Relaxed structures from a DFT study of an O vacancy holding one H in amorphous In-Zn oxide (In:Zn = 1:1)

They can include metastable forms and reference structures, such as a clean host or a free molecule. Learned potentials proposed many of the starting structures, and made any amorphous part.

A periodic cell (HIn36O89Zn36, charge +1), relaxed in r2SCAN:
162
Lattice="12.7732 0 0 0 12.7732 0 0 0 12.7732" pbc="T T T"
O 10.842 9.428 0.03
O 5.088 8.833 0.158
O 2.026 0.316 0.325
O 7.221 0.9 0.432
O 8.927 5.243 0.362
Zn 9.882 6.942 0.351
Zn 3.538 11.873 0.382
Zn 6.56 11.852 0.438
O 4.215 3.042 0.498
Zn 1.816 9.451 0.474
O 0.908 7.786 0.576
In 0.202 12.013 0.647
O 11.909 4.122 1.007
O 6.126 5.727 1.039
O 8.238 8.007 1.028
Zn 0.032 2.442 1.083
O 3.136 5.829 1.078
In 9.185 9.921 1.116
Zn 9.11 1.039 1.24
Zn 5.78 1.964 1.152
Zn 12.044 8.651 1.393
O 3.12 10.361 1.533
O 4.536 0.433 1.696
O 9.261 11.968 1.694
O 12.206 0.754 1.794
O 1.702 3.235 1.835
O 0.369 10.291 1.781
O 9.229 2.889 1.913
Zn 4.753 4.608 1.865
O 11.029 7.067 1.92
Zn 7.803 4.376 1.984
In 2.715 1.397 2.077
Zn 1.961 6.99 2.08
In 4.941 9.566 2.211
Zn 6.969 7.042 2.262
Zn 11.989 5.382 2.428
O 6.487 11.107 2.372
O 6.207 3.238 2.611
O 5.423 7.827 3.14
O 0.874 5.879 3.3
O 9.408 9.49 3.31
Zn 5.089 12.278 3.294
O 8.105 5.898 3.413
In 1.954 10.497 3.373
O 2.228 8.31 3.55
In 8.423 11.411 3.479
O 1.811 12.754 3.508
O 4.039 4.903 3.726
In 9.929 7.094 3.725
In 10.138 3.075 3.775
In 2.036 4.18 3.751
In 12.441 0.165 3.88
O 4.061 10.696 3.884
O 3.085 2.293 4.015
O 10.848 5.006 4.072
In 5.072 2.865 4.31
O 10.538 12.09 4.342
O 11.862 2.103 4.374
O 11.682 8.151 4.394
In 4.147 6.961 4.556
In 11.012 10.057 4.74
O 0.23 10.904 4.662
O 5.034 0.653 4.832
In 0.761 7.403 4.933
O 8.816 2.065 4.992
Zn 7.72 5.824 5.405
O 8.036 11.827 5.407
In 2.717 0.767 5.481
O 1.313 3.821 5.633
Zn 9.589 0.415 5.68
O 5.848 6.344 5.748
Zn 4.291 10.501 5.747
O 2.517 6.572 5.838
O 9.451 6.716 5.79
Zn 6.318 12.562 5.966
Zn 10.874 5.343 6.103
Zn 7.613 2.867 6.213
O 5.564 3.173 6.235
O 4.248 8.599 6.161
In 12.546 2.654 6.303
O 0.663 0.778 6.404
O 2.749 11.571 6.397
Zn 0.878 10.915 6.503
O 12.544 6.256 6.643
O 9.995 9.826 6.642
O 0.894 8.895 6.696
O 5.957 10.721 6.661
Zn 7.997 10.344 6.824
Zn 5.907 7.983 6.884
O 7.698 4.632 7.007
O 10.914 3.647 7.074
O 7.056 1.158 7.177
In 1.602 5.185 7.172
Zn 9.512 7.967 7.242
In 5.413 4.968 7.333
O 3.384 1.486 7.386
O 10.157 0.123 7.5
In 2.774 8.455 7.569
O 7.607 8.388 7.652
Zn 10.751 11.076 7.985
O 3.413 4.615 8.149
In 12.586 7.784 8.127
In 5.331 1.774 8.18
O 12.699 11.237 8.171
Zn 3.032 12.253 8.231
Zn 0.192 0.468 8.325
O 0.874 3.472 8.405
In 8.414 0.488 8.559
O 5.25 6.834 8.561
O 1.771 6.891 8.638
Zn 5.758 10.788 8.586
O 7.704 11.239 8.609
Zn 2.677 2.763 8.656
Zn 10.522 2.934 8.808
O 10.641 7.489 8.788
O 4.843 12.439 8.792
Zn 7.798 4.098 8.926
O 5.841 3.709 9.025
O 2.904 9.981 9.026
O 8.742 2.454 9.351
O 11.846 1.585 9.524
In 7.209 7.352 9.485
O 1.705 12.761 9.582
In 3.489 6.086 9.701
H 5.594 9.625 9.805
O 8.345 5.645 9.936
O 10.446 10.726 9.902
In 0.981 10.756 10.018
Zn 10.249 5.937 10.095
O 0.1 8.744 10.111
O 6.211 1.408 10.283
In 0.118 3.565 10.349
O 3.518 2.015 10.35
O 10.898 4.128 10.529
In 8.398 10.689 10.472
O 8.539 8.595 10.629
O 8.836 12.767 10.604
Zn 4.797 0.193 10.651
In 10.759 8.813 10.733
In 10.889 0.254 10.845
In 4.009 9.64 10.986
In 5.145 3.22 11.082
O 1.308 5.201 11.09
O 3.135 7.648 11.149
Zn 1.967 1.043 11.217
O 4.079 4.99 11.349
O 6.333 6.986 11.35
In 7.965 1.791 11.372
In 0.765 7.149 11.373
O 12.481 11.937 11.463
O 11.201 6.893 11.554
O 2.215 10.498 11.711
O 4.942 11.55 11.888
O 0.976 2.588 11.967
O 7.007 3.532 11.994
Zn 7.355 5.43 11.977
O 10.014 1.702 12.265
Zn 7.044 8.568 12.318
O 7.686 10.479 12.423
In 4.588 6.761 12.597
In 10.25 3.747 12.676
In 2.423 4.143 12.677

A periodic cell (HIn36O89Zn36, charge +1), relaxed in HSE06:
162
Lattice="12.7732 0 0 0 12.7732 0 0 0 12.7732" pbc="T T T"
O 10.809 9.388 0.026
O 5.065 8.829 0.172
O 2.023 0.339 0.334
O 7.186 0.91 0.406
O 4.272 3.096 0.416
O 8.943 5.251 0.37
Zn 9.88 6.967 0.356
Zn 6.576 11.839 0.443
Zn 3.542 11.91 0.422
Zn 1.807 9.477 0.505
O 0.91 7.805 0.562
In 0.221 12.027 0.626
O 11.884 4.093 1.014
O 6.135 5.742 1.03
O 3.151 5.845 1.047
O 8.221 8.031 1.029
Zn 0.073 2.461 1.068
In 9.178 9.928 1.105
Zn 9.048 1.054 1.245
Zn 5.741 1.957 1.153
Zn 12.04 8.65 1.375
O 3.116 10.388 1.55
O 4.481 0.477 1.744
O 9.182 11.969 1.694
O 12.255 0.76 1.786
O 1.75 3.236 1.842
Zn 4.772 4.603 1.837
O 0.349 10.323 1.77
O 9.217 2.888 1.942
O 11.024 7.065 1.932
Zn 7.81 4.376 2.015
Zn 1.95 6.979 2.06
In 2.643 1.365 2.152
In 4.908 9.552 2.223
Zn 6.966 7.053 2.264
Zn 11.98 5.37 2.416
O 6.442 11.092 2.371
O 6.198 3.217 2.612
O 5.397 7.822 3.153
O 0.871 5.86 3.264
O 9.401 9.497 3.293
Zn 5.044 12.255 3.302
O 8.108 5.913 3.42
In 1.925 10.494 3.377
O 2.144 8.345 3.503
In 8.391 11.375 3.476
O 1.783 12.736 3.549
O 4.062 4.866 3.695
In 9.947 7.056 3.736
In 12.408 0.133 3.847
In 10.141 3.05 3.786
In 2.057 4.206 3.773
O 4.029 10.667 3.898
O 3.058 2.282 4.06
O 10.845 4.975 4.07
In 5.053 2.834 4.294
O 10.519 12.063 4.312
O 11.832 2.044 4.394
O 11.669 8.139 4.416
In 4.183 6.903 4.565
In 10.989 10.041 4.731
O 0.198 10.902 4.665
O 5.016 0.63 4.841
In 0.766 7.403 4.9
O 8.825 2.059 4.999
Zn 7.737 5.824 5.423
O 8.014 11.803 5.39
In 2.718 0.762 5.525
O 1.284 3.817 5.623
Zn 9.577 0.387 5.659
O 2.493 6.455 5.663
O 5.858 6.339 5.76
O 9.472 6.699 5.794
Zn 4.275 10.46 5.754
Zn 6.307 12.544 5.976
Zn 10.91 5.337 6.104
Zn 7.602 2.84 6.213
O 5.576 3.165 6.196
O 4.194 8.554 6.216
In 12.548 2.637 6.284
O 2.745 11.564 6.424
O 0.693 0.801 6.458
Zn 0.862 10.93 6.501
O 12.58 6.26 6.635
O 9.996 9.826 6.63
O 0.905 8.893 6.695
O 5.939 10.696 6.669
Zn 7.989 10.333 6.835
Zn 5.884 7.961 6.919
O 7.695 4.609 7.006
O 10.954 3.643 7.08
In 1.632 5.192 7.133
O 7.048 1.135 7.191
Zn 9.52 7.969 7.237
In 5.444 4.936 7.319
O 3.406 1.494 7.405
O 10.144 0.106 7.484
In 2.75 8.577 7.639
O 7.609 8.38 7.652
Zn 10.759 11.073 7.984
O 3.44 4.649 8.108
In 12.611 7.766 8.115
In 5.341 1.75 8.198
O 12.709 11.245 8.185
Zn 3.027 12.251 8.267
Zn 0.209 0.476 8.359
O 0.91 3.527 8.437
In 8.428 0.48 8.552
O 5.315 6.799 8.569
O 1.833 6.918 8.579
Zn 5.765 10.797 8.596
O 7.706 11.241 8.623
Zn 2.705 2.8 8.65
Zn 10.542 2.937 8.813
O 10.676 7.476 8.767
O 4.842 12.438 8.809
Zn 7.798 4.09 8.938
O 5.84 3.683 9.003
O 2.892 10.052 9.075
O 8.757 2.441 9.335
O 11.86 1.601 9.542
In 7.238 7.348 9.492
O 1.701 12.765 9.624
In 3.538 6.12 9.654
H 5.561 9.619 9.836
O 8.363 5.649 9.915
O 10.452 10.672 9.881
In 0.951 10.776 10.045
Zn 10.261 5.935 10.095
O 0.121 8.731 10.094
O 6.221 1.406 10.278
O 3.543 2.032 10.345
In 0.14 3.619 10.355
O 10.918 4.126 10.54
In 8.434 10.685 10.463
O 8.548 8.595 10.619
O 8.872 12.766 10.591
Zn 4.814 0.199 10.661
In 10.767 8.791 10.716
In 10.893 0.327 10.873
In 3.992 9.668 11.028
In 5.16 3.245 11.067
O 1.299 5.233 11.126
O 3.158 7.667 11.112
Zn 1.998 1.086 11.224
O 4.084 5.017 11.297
O 6.347 7 11.349
In 7.96 1.783 11.352
In 0.79 7.175 11.373
O 11.209 6.899 11.546
O 12.42 11.931 11.476
O 2.18 10.498 11.724
O 7.042 3.549 11.912
O 4.921 11.565 11.914
O 1.004 2.631 11.956
Zn 7.364 5.444 11.998
O 9.981 1.725 12.274
Zn 7.035 8.584 12.316
O 7.698 10.486 12.398
In 4.596 6.763 12.566
In 10.241 3.756 12.675
In 2.458 4.158 12.664

A periodic cell (HIn36O89Zn36, charge +1), relaxed in r2SCAN:
162
Lattice="12.7732 0 0 0 12.7732 0 0 0 12.7732" pbc="T T T"
O 10.892 9.508 0.042
O 5.178 8.813 0.237
O 2.044 0.307 0.32
Zn 1.903 9.532 0.338
O 8.925 5.233 0.372
Zn 9.914 6.915 0.36
Zn 3.602 11.931 0.433
O 7.275 0.953 0.492
O 4.206 3.043 0.513
O 0.986 7.858 0.522
Zn 6.688 11.886 0.549
In 0.196 12.047 0.674
O 11.922 4.146 0.988
O 6.131 5.731 1.044
Zn 0.017 2.455 1.09
O 3.139 5.833 1.09
O 8.307 7.988 1.074
Zn 5.791 1.978 1.173
In 9.248 9.918 1.181
Zn 9.175 1.052 1.28
Zn 12.107 8.652 1.329
O 3.162 10.374 1.514
O 0.433 10.3 1.734
O 9.249 11.979 1.749
O 4.543 0.487 1.768
O 12.17 0.774 1.807
O 1.686 3.255 1.835
O 9.257 2.907 1.937
Zn 4.756 4.609 1.869
O 11.068 7.094 1.921
Zn 7.82 4.375 1.995
In 2.71 1.43 2.066
Zn 1.963 7.031 2.053
Zn 6.986 7.039 2.262
In 4.968 9.599 2.259
Zn 11.981 5.384 2.422
O 6.499 11.141 2.457
O 6.213 3.26 2.629
O 5.457 7.841 3.141
O 0.877 5.893 3.276
In 1.952 10.504 3.345
Zn 5.083 12.302 3.345
O 8.116 5.895 3.421
O 9.405 9.505 3.354
O 1.791 0.011 3.484
In 8.422 11.423 3.544
O 2.219 8.312 3.553
In 2.034 4.197 3.744
O 4.036 4.919 3.731
In 9.922 7.11 3.715
In 10.131 3.089 3.81
In 12.426 0.176 3.905
O 4.043 10.715 3.908
O 3.093 2.325 4.005
O 10.854 5.023 4.077
In 5.084 2.864 4.323
O 11.872 2.128 4.367
O 11.644 8.16 4.407
O 10.522 12.105 4.404
In 4.173 6.954 4.52
O 0.229 10.919 4.655
In 11.012 10.068 4.789
O 5.024 0.67 4.884
In 0.711 7.381 4.888
O 8.814 2.061 5.019
In 2.693 0.809 5.443
Zn 7.727 5.825 5.413
O 7.997 11.81 5.476
O 1.308 3.837 5.628
Zn 9.55 0.41 5.747
O 5.857 6.35 5.747
O 2.508 6.573 5.838
O 9.445 6.727 5.794
Zn 4.264 10.541 5.789
Zn 6.274 12.543 6.04
Zn 10.857 5.356 6.115
O 4.284 8.604 6.065
Zn 7.613 2.864 6.241
O 5.571 3.186 6.245
In 12.536 2.674 6.3
O 0.641 0.799 6.403
O 2.735 11.653 6.371
Zn 0.905 10.9 6.512
O 12.537 6.258 6.644
O 0.825 8.871 6.612
O 9.979 9.841 6.678
O 5.894 10.721 6.779
Zn 5.915 8.008 6.871
Zn 7.951 10.355 6.911
O 7.707 4.635 7.023
O 10.902 3.654 7.081
O 7.036 1.161 7.209
In 1.564 5.168 7.197
Zn 9.511 7.977 7.245
In 5.43 4.979 7.333
In 2.717 8.231 7.306
O 3.366 1.57 7.364
O 10.098 0.122 7.57
O 7.608 8.404 7.663
Zn 10.735 11.082 8.016
O 3.414 4.659 8.143
In 12.57 7.814 8.124
In 5.315 1.799 8.201
O 12.684 11.237 8.164
Zn 2.975 12.475 8.16
Zn 0.143 0.47 8.315
O 0.862 3.48 8.422
O 5.271 6.849 8.54
In 8.348 0.485 8.63
O 1.747 6.882 8.65
O 2.579 9.926 8.608
Zn 2.683 2.825 8.689
Zn 5.68 10.748 8.74
O 7.622 11.231 8.709
Zn 10.51 2.929 8.815
O 10.639 7.512 8.799
O 4.767 12.459 8.818
Zn 7.798 4.105 8.947
O 5.835 3.728 9.039
H 3.45 10.019 9.031
O 8.736 2.461 9.382
O 11.834 1.587 9.535
In 7.214 7.374 9.497
O 1.678 0.012 9.57
In 3.545 6.127 9.695
O 8.343 5.66 9.944
O 10.444 10.747 9.941
In 0.983 10.786 10.031
Zn 10.249 5.961 10.116
O 0.113 8.775 10.115
O 6.243 1.405 10.275
O 3.517 2.044 10.342
In 0.106 3.577 10.37
O 10.887 4.138 10.53
In 8.397 10.695 10.543
Zn 4.88 0.147 10.676
O 8.547 8.598 10.663
O 8.834 12.77 10.66
In 10.781 8.829 10.768
In 10.898 0.236 10.85
In 5.141 3.219 11.095
O 1.291 5.203 11.113
In 4.433 9.677 11.118
Zn 1.984 1.05 11.214
O 3.179 7.655 11.152
O 4.081 4.993 11.348
In 0.924 7.205 11.313
In 7.981 1.806 11.413
O 6.341 6.994 11.361
O 2.445 10.473 11.538
O 12.521 11.943 11.476
O 11.183 6.916 11.571
O 0.976 2.583 11.974
O 6.994 3.538 12.005
Zn 7.362 5.429 11.977
O 5.098 11.67 12.061
O 10.048 1.702 12.285
Zn 7.14 8.528 12.356
O 7.741 10.462 12.509
In 4.596 6.754 12.609
In 10.261 3.753 12.67
In 2.416 4.158 12.676

A periodic cell (HIn36O89Zn36, charge +1), relaxed in HSE06:
162
Lattice="12.7732 0 0 0 12.7732 0 0 0 12.7732" pbc="T T T"
O 10.894 9.559 0.044
O 5.165 8.817 0.236
O 2.03 0.308 0.328
O 4.243 3.096 0.447
O 8.889 5.192 0.413
Zn 9.82 6.911 0.411
Zn 1.899 9.572 0.374
O 7.237 0.969 0.466
O 1.014 7.867 0.471
Zn 6.699 11.883 0.548
Zn 3.612 11.97 0.477
In 0.193 12.032 0.652
O 11.877 4.101 1.029
O 6.126 5.744 1.047
Zn 0.043 2.458 1.065
O 3.154 5.856 1.06
O 8.268 8.029 1.086
Zn 5.752 1.986 1.169
Zn 12.104 8.616 1.246
In 9.249 9.933 1.17
Zn 9.109 1.069 1.286
O 3.169 10.401 1.532
O 0.435 10.305 1.722
O 4.49 0.536 1.809
O 12.219 0.76 1.796
O 1.717 3.246 1.838
O 9.181 11.988 1.752
Zn 4.754 4.621 1.866
O 11.05 7.092 1.931
O 9.235 2.891 1.984
Zn 7.819 4.364 2.03
Zn 1.949 7.026 2.032
In 2.632 1.39 2.128
Zn 6.97 7.047 2.276
In 4.951 9.589 2.262
Zn 11.973 5.387 2.417
O 6.461 11.134 2.455
O 6.181 3.256 2.636
O 5.42 7.839 3.147
O 0.878 5.887 3.266
O 9.404 9.518 3.338
Zn 5.04 12.282 3.347
O 8.122 5.916 3.426
In 1.934 10.489 3.352
O 2.166 8.321 3.538
In 8.395 11.393 3.537
O 1.771 12.763 3.524
In 2.027 4.198 3.749
O 4.01 4.918 3.726
In 9.94 7.079 3.734
In 10.156 3.066 3.813
In 12.407 0.145 3.873
O 4.016 10.69 3.919
O 3.055 2.313 4.043
O 10.857 4.998 4.085
In 5.053 2.826 4.307
O 11.881 2.087 4.367
O 11.63 8.146 4.436
O 10.524 12.083 4.376
In 4.177 6.934 4.538
O 0.215 10.907 4.66
In 10.999 10.057 4.777
O 5.007 0.652 4.884
In 0.703 7.38 4.88
O 8.855 2.059 5.033
Zn 7.742 5.825 5.42
In 2.689 0.802 5.482
O 7.992 11.803 5.453
O 1.282 3.869 5.625
Zn 9.559 0.382 5.727
O 5.86 6.34 5.735
O 2.495 6.59 5.825
O 9.462 6.713 5.803
Zn 4.257 10.528 5.8
Zn 6.279 12.541 6.039
Zn 10.884 5.351 6.126
O 4.278 8.586 6.089
Zn 7.615 2.837 6.226
O 5.591 3.168 6.195
In 12.543 2.668 6.274
O 2.729 11.652 6.391
O 0.676 0.837 6.459
Zn 0.898 10.894 6.52
O 0.807 8.861 6.629
O 12.562 6.261 6.66
O 9.986 9.846 6.662
O 5.894 10.722 6.774
Zn 5.924 7.989 6.871
Zn 7.952 10.356 6.913
O 7.702 4.611 7.008
O 10.952 3.651 7.093
O 7.04 1.149 7.218
In 1.578 5.176 7.197
Zn 9.525 7.986 7.241
In 5.464 4.94 7.289
In 2.694 8.24 7.295
O 3.392 1.575 7.378
O 10.103 0.105 7.555
O 7.618 8.405 7.655
Zn 10.741 11.07 8.025
O 3.447 4.683 8.086
In 12.581 7.793 8.143
In 5.331 1.771 8.214
O 12.691 11.243 8.178
Zn 2.98 12.478 8.181
Zn 0.156 0.473 8.347
O 0.906 3.542 8.479
O 5.352 6.812 8.518
In 8.378 0.485 8.615
O 2.565 9.91 8.612
Zn 2.714 2.849 8.687
O 1.792 6.885 8.671
Zn 5.695 10.757 8.738
O 7.636 11.248 8.71
Zn 10.536 2.932 8.828
O 10.657 7.498 8.789
O 4.772 12.459 8.823
Zn 7.782 4.087 8.944
O 5.816 3.703 9.009
H 3.42 9.987 9.055
O 8.751 2.454 9.365
In 7.237 7.378 9.494
O 11.85 1.602 9.553
In 3.665 6.13 9.629
O 1.687 12.768 9.598
O 8.32 5.651 9.919
O 10.45 10.685 9.932
In 0.964 10.783 10.031
Zn 10.213 5.96 10.123
O 0.12 8.741 10.13
O 6.25 1.401 10.266
O 3.532 2.041 10.345
In 0.126 3.658 10.396
O 10.9 4.143 10.547
In 8.428 10.705 10.528
O 8.876 0.004 10.641
O 8.512 8.621 10.649
Zn 4.877 0.16 10.678
In 10.774 8.803 10.788
In 10.907 0.306 10.88
In 5.14 3.229 11.082
O 3.286 7.654 11.085
In 4.449 9.713 11.132
Zn 1.984 1.074 11.218
O 1.252 5.253 11.211
In 1.166 7.283 11.241
O 4.08 5.007 11.299
In 7.972 1.798 11.391
O 6.353 6.995 11.355
O 2.418 10.414 11.515
O 12.491 11.957 11.47
O 10.975 6.926 11.614
O 7.005 3.542 11.929
O 0.994 2.618 11.964
Zn 7.362 5.425 11.975
O 5.076 11.696 12.081
O 10.014 1.73 12.293
Zn 7.138 8.553 12.335
O 7.76 10.486 12.486
In 4.628 6.75 12.593
In 10.251 3.77 12.668
In 2.44 4.175 12.672

A periodic cell (HIn36O89Zn36, charge +1), relaxed in r2SCAN:
162
Lattice="12.7732 0 0 0 12.7732 0 0 0 12.7732" pbc="T T T"
O 10.879 9.481 0.033
O 2.076 0.285 0.304
Zn 2.002 9.45 0.274
O 8.941 5.254 0.365
Zn 9.905 6.943 0.369
O 5.21 8.786 0.363
Zn 3.595 11.846 0.409
O 7.327 1.054 0.534
O 4.216 3.046 0.524
O 0.985 7.851 0.517
In 0.23 12.027 0.656
Zn 6.953 11.972 0.758
O 11.965 4.172 0.948
Zn 0.01 2.451 1.082
O 6.139 5.738 1.056
O 3.139 5.845 1.08
O 8.297 7.997 1.074
Zn 5.786 1.991 1.196
In 9.245 9.901 1.179
Zn 9.258 1.104 1.29
Zn 12.12 8.674 1.349
O 3.155 10.34 1.513
O 4.554 0.461 1.74
O 0.423 10.299 1.737
O 9.13 11.998 1.709
O 12.156 0.757 1.772
O 1.689 3.235 1.823
O 9.299 2.952 1.941
Zn 4.761 4.63 1.87
O 11.078 7.104 1.915
Zn 7.824 4.391 2.001
In 2.73 1.415 2.052
Zn 1.966 7.028 2.063
Zn 6.965 7.057 2.278
In 4.977 9.576 2.3
Zn 11.988 5.387 2.41
O 6.517 11.142 2.536
O 6.214 3.274 2.649
O 0.881 5.887 3.278
O 5.494 7.852 3.253
O 9.429 9.521 3.342
In 1.94 10.495 3.329
Zn 5.069 12.308 3.345
O 8.118 5.904 3.427
O 1.79 0.001 3.465
O 2.208 8.313 3.555
In 8.45 11.422 3.577
In 2.03 4.182 3.73
O 4.027 4.919 3.735
In 9.929 7.101 3.716
In 10.131 3.108 3.833
In 12.429 0.178 3.885
O 4.029 10.72 3.898
O 3.088 2.309 4
O 10.866 5.037 4.072
O 11.883 2.134 4.34
In 5.069 2.883 4.334
O 11.646 8.155 4.409
O 10.514 12.114 4.387
In 4.161 6.95 4.563
O 0.219 10.926 4.644
In 11.021 10.066 4.796
O 5.018 0.676 4.884
In 0.716 7.379 4.901
O 8.812 2.068 5.018
In 2.698 0.784 5.449
Zn 7.712 5.834 5.42
O 8.02 11.827 5.502
O 1.317 3.837 5.619
Zn 9.556 0.425 5.76
O 5.845 6.34 5.784
O 9.437 6.73 5.798
Zn 4.277 10.519 5.769
O 2.501 6.599 5.866
Zn 6.285 12.555 6.021
Zn 10.849 5.359 6.117
O 4.266 8.603 6.098
Zn 7.612 2.877 6.244
In 12.545 2.671 6.28
O 5.554 3.193 6.261
O 0.641 0.791 6.376
O 2.725 11.607 6.355
Zn 0.88 10.9 6.505
O 12.524 6.248 6.642
O 0.793 8.879 6.613
O 9.972 9.842 6.679
O 5.904 10.738 6.751
Zn 5.885 7.997 6.909
Zn 7.948 10.359 6.915
O 7.705 4.637 7.03
O 10.9 3.64 7.053
O 7.042 1.171 7.2
In 1.567 5.171 7.184
Zn 9.486 7.978 7.25
O 3.365 1.503 7.372
In 5.412 4.986 7.365
In 2.695 8.327 7.375
O 10.08 0.146 7.589
O 7.586 8.406 7.682
Zn 10.714 11.102 8.013
In 12.558 7.802 8.121
O 12.66 11.259 8.147
In 5.312 1.806 8.165
O 3.392 4.602 8.152
Zn 3.007 12.302 8.174
Zn 0.169 0.481 8.299
O 0.86 3.451 8.4
O 5.212 6.846 8.585
O 1.717 6.866 8.628
In 8.322 0.5 8.654
Zn 2.664 2.751 8.666
Zn 5.683 10.757 8.702
O 7.623 11.238 8.714
Zn 10.513 2.915 8.788
O 10.622 7.512 8.799
O 2.644 9.915 8.757
O 4.793 12.463 8.825
O 5.832 3.723 9.041
Zn 7.797 4.117 8.956
O 8.746 2.476 9.387
O 1.693 0.013 9.543
O 11.844 1.589 9.529
In 7.184 7.389 9.521
In 3.429 6.047 9.714
O 8.332 5.681 9.942
O 10.439 10.767 9.943
In 0.976 10.771 9.987
Zn 10.236 5.957 10.087
O 0.082 8.761 10.12
O 6.274 1.417 10.27
In 0.109 3.547 10.349
O 3.542 2.005 10.375
In 3.983 9.467 10.387
O 10.902 4.152 10.508
Zn 4.786 0.279 10.637
In 8.393 10.709 10.553
O 8.835 0.01 10.684
O 8.543 8.616 10.673
In 10.753 8.835 10.747
In 10.904 0.235 10.839
In 5.163 3.243 11.091
O 1.32 5.191 11.064
O 3.109 7.639 11.12
Zn 1.946 1.02 11.206
In 7.997 1.834 11.422
O 4.084 5 11.373
O 6.331 7.015 11.379
In 0.718 7.127 11.356
O 2.47 10.521 11.531
O 12.542 11.956 11.456
O 11.206 6.903 11.559
H 5.42 10.984 11.801
O 0.988 2.578 11.964
O 7.011 3.573 11.987
Zn 7.348 5.466 12.012
O 5.24 11.88 12.131
O 10.082 1.729 12.279
Zn 7.055 8.574 12.397
O 7.707 10.491 12.514
In 4.583 6.82 12.61
In 10.283 3.788 12.652
In 2.428 4.152 12.68

A periodic cell (HIn36O89Zn36, charge +1), relaxed in HSE06:
162
Lattice="12.7732 0 0 0 12.7732 0 0 0 12.7732" pbc="T T T"
O 10.853 9.454 0.037
O 2.075 0.29 0.307
Zn 2.003 9.462 0.283
O 4.269 3.09 0.444
O 8.965 5.263 0.356
Zn 9.907 6.964 0.379
O 5.21 8.748 0.407
Zn 3.6 11.867 0.446
O 7.285 1.059 0.504
O 0.992 7.855 0.51
In 0.244 12.023 0.626
Zn 6.953 11.965 0.756
O 11.929 4.131 0.983
Zn 0.048 2.455 1.057
O 6.169 5.724 1.067
O 3.162 5.848 1.065
O 8.289 8.018 1.076
Zn 5.748 1.987 1.203
In 9.234 9.911 1.169
Zn 9.179 1.128 1.285
Zn 12.122 8.67 1.331
O 3.159 10.347 1.521
O 0.423 10.314 1.717
O 9.074 12.006 1.706
O 4.504 0.489 1.773
O 12.217 0.747 1.762
O 1.735 3.223 1.822
Zn 4.768 4.635 1.87
O 11.079 7.1 1.93
O 9.26 2.958 1.969
Zn 7.804 4.409 2.011
In 2.663 1.369 2.113
Zn 1.965 7.015 2.055
Zn 6.96 7.075 2.282
In 4.957 9.56 2.319
Zn 11.987 5.382 2.412
O 6.485 11.133 2.533
O 6.178 3.258 2.663
O 0.887 5.873 3.272
O 5.466 7.841 3.27
O 9.426 9.541 3.322
In 1.919 10.482 3.325
Zn 5.036 12.289 3.349
O 8.121 5.925 3.436
O 2.142 8.33 3.534
O 1.77 12.752 3.499
In 8.427 11.402 3.567
In 2.034 4.181 3.733
O 4.016 4.909 3.739
In 9.945 7.064 3.729
In 10.137 3.091 3.828
In 12.406 0.151 3.851
O 4.002 10.699 3.905
O 3.057 2.295 4.036
O 10.864 5.011 4.078
O 11.867 2.093 4.344
In 5.042 2.854 4.336
O 11.629 8.148 4.423
O 10.506 12.098 4.36
In 4.181 6.919 4.594
O 0.196 10.921 4.643
In 11.003 10.058 4.783
O 5.003 0.661 4.885
In 0.707 7.383 4.888
O 8.832 2.076 5.028
Zn 7.724 5.838 5.438
In 2.693 0.78 5.487
O 8.01 11.823 5.476
O 1.293 3.863 5.611
Zn 9.554 0.408 5.739
O 5.85 6.33 5.8
O 2.49 6.612 5.84
O 9.452 6.719 5.805
Zn 4.267 10.507 5.777
Zn 6.287 12.557 6.022
Zn 10.872 5.355 6.127
O 4.261 8.588 6.124
Zn 7.611 2.861 6.244
O 5.567 3.186 6.235
In 12.55 2.67 6.253
O 0.668 0.828 6.421
O 2.72 11.611 6.373
Zn 0.872 10.9 6.503
O 12.544 6.256 6.643
O 0.78 8.875 6.616
O 9.97 9.85 6.663
O 5.903 10.74 6.745
Zn 5.88 7.979 6.939
Zn 7.943 10.363 6.915
O 7.701 4.622 7.033
O 10.942 3.637 7.063
O 7.041 1.161 7.211
In 1.579 5.18 7.175
Zn 9.493 7.987 7.247
O 3.388 1.516 7.384
In 5.438 4.961 7.358
In 2.672 8.343 7.361
O 10.073 0.137 7.573
O 7.591 8.405 7.691
Zn 10.718 11.102 8.012
O 3.413 4.637 8.123
In 12.573 7.79 8.125
In 5.325 1.79 8.179
O 12.664 11.27 8.152
Zn 3.008 12.312 8.193
Zn 0.183 0.488 8.325
O 0.892 3.494 8.436
In 8.34 0.497 8.643
O 5.264 6.82 8.593
O 1.743 6.87 8.613
Zn 2.692 2.786 8.661
Zn 5.691 10.766 8.697
O 7.63 11.246 8.721
Zn 10.534 2.912 8.795
O 10.646 7.508 8.786
O 2.625 9.907 8.753
O 4.795 12.465 8.829
O 5.827 3.703 9.027
Zn 7.795 4.111 8.97
O 8.76 2.468 9.37
O 11.855 1.597 9.549
In 7.207 7.391 9.531
O 1.696 0.002 9.569
In 3.479 6.08 9.679
O 8.346 5.69 9.925
O 10.437 10.736 9.932
In 0.962 10.77 9.982
Zn 10.246 5.961 10.094
O 0.087 8.749 10.116
O 6.282 1.415 10.259
O 3.562 2.014 10.372
In 0.127 3.585 10.361
In 3.953 9.479 10.376
O 10.922 4.155 10.522
In 8.413 10.709 10.542
Zn 4.801 0.285 10.637
O 8.861 0.011 10.668
O 8.55 8.623 10.666
In 10.757 8.828 10.74
In 10.905 0.277 10.858
In 5.173 3.261 11.085
O 1.299 5.206 11.121
O 3.13 7.638 11.101
Zn 1.971 1.045 11.206
O 4.086 5.019 11.331
In 7.99 1.826 11.399
O 6.345 7.023 11.384
In 0.731 7.14 11.358
O 2.435 10.505 11.518
O 12.499 11.944 11.455
O 11.215 6.917 11.556
H 5.391 10.992 11.805
O 7.045 3.587 11.905
O 1.011 2.6 11.954
Zn 7.37 5.474 12.013
O 5.217 11.883 12.138
O 10.05 1.745 12.286
Zn 7.044 8.589 12.402
O 7.713 10.5 12.491
In 4.597 6.812 12.591
In 10.277 3.791 12.651
In 2.464 4.158 12.666
